Relaxed crystal structures

LiCaP (P-62m), relaxed in r2SCAN:
{"group": "P-62m", "cell": {"a": 6.979, "c": 4.134}, "sites": [["Ca", "3g", 0.5792, 0, 0.5], ["Li", "3f", 0.2358, 0, 0], ["P", "2c", "1/3", "2/3", 0], ["P", "1b", 0, 0, 0.5]]}

LiBeP (P63mc), relaxed in r2SCAN:
{"group": "P6_3mc", "cell": {"a": 3.72, "c": 6.022}, "sites": [["Li", "2a", 0, 0, 0.18], ["Be", "2b", "1/3", "2/3", -0.008], ["P", "2b", "1/3", "2/3", 0.3846]]}

LiScP (P-62m), relaxed in r2SCAN:
{"group": "P-62m", "cell": {"a": 6.598, "c": 3.798}, "sites": [["Sc", "3g", 0.5965, 0, 0.5], ["Li", "3f", 0.243, 0, 0], ["P", "2c", "1/3", "2/3", 0], ["P", "1b", 0, 0, 0.5]]}

LiCaP (P63mc), relaxed in r2SCAN:
{"group": "P6_3mc", "cell": {"a": 8.555, "c": 7.177}, "sites": [["Ca", "2a", 0, 0, 0.98], ["Ca", "6c", 0.5175, 0.4825, -0.0361], ["Li", "6c", 0.1667, 0.8333, 0.7642], ["Li", "2b", "1/3", "2/3", 0.118], ["P", "6c", 0.1672, 0.8328, 0.2003], ["P", "2b", "1/3", "2/3", 0.7361]]}

LiCaP (P4/nmm), relaxed in r2SCAN:
{"group": "P4/nmm", "origin": 2, "cell": {"a": 4.139, "c": 6.723}, "sites": [["Ca", "2c", 0.25, 0.25, 0.3315], ["Li", "2a", 0.75, 0.25, 0], ["P", "2c", 0.25, 0.25, 0.7684]]}
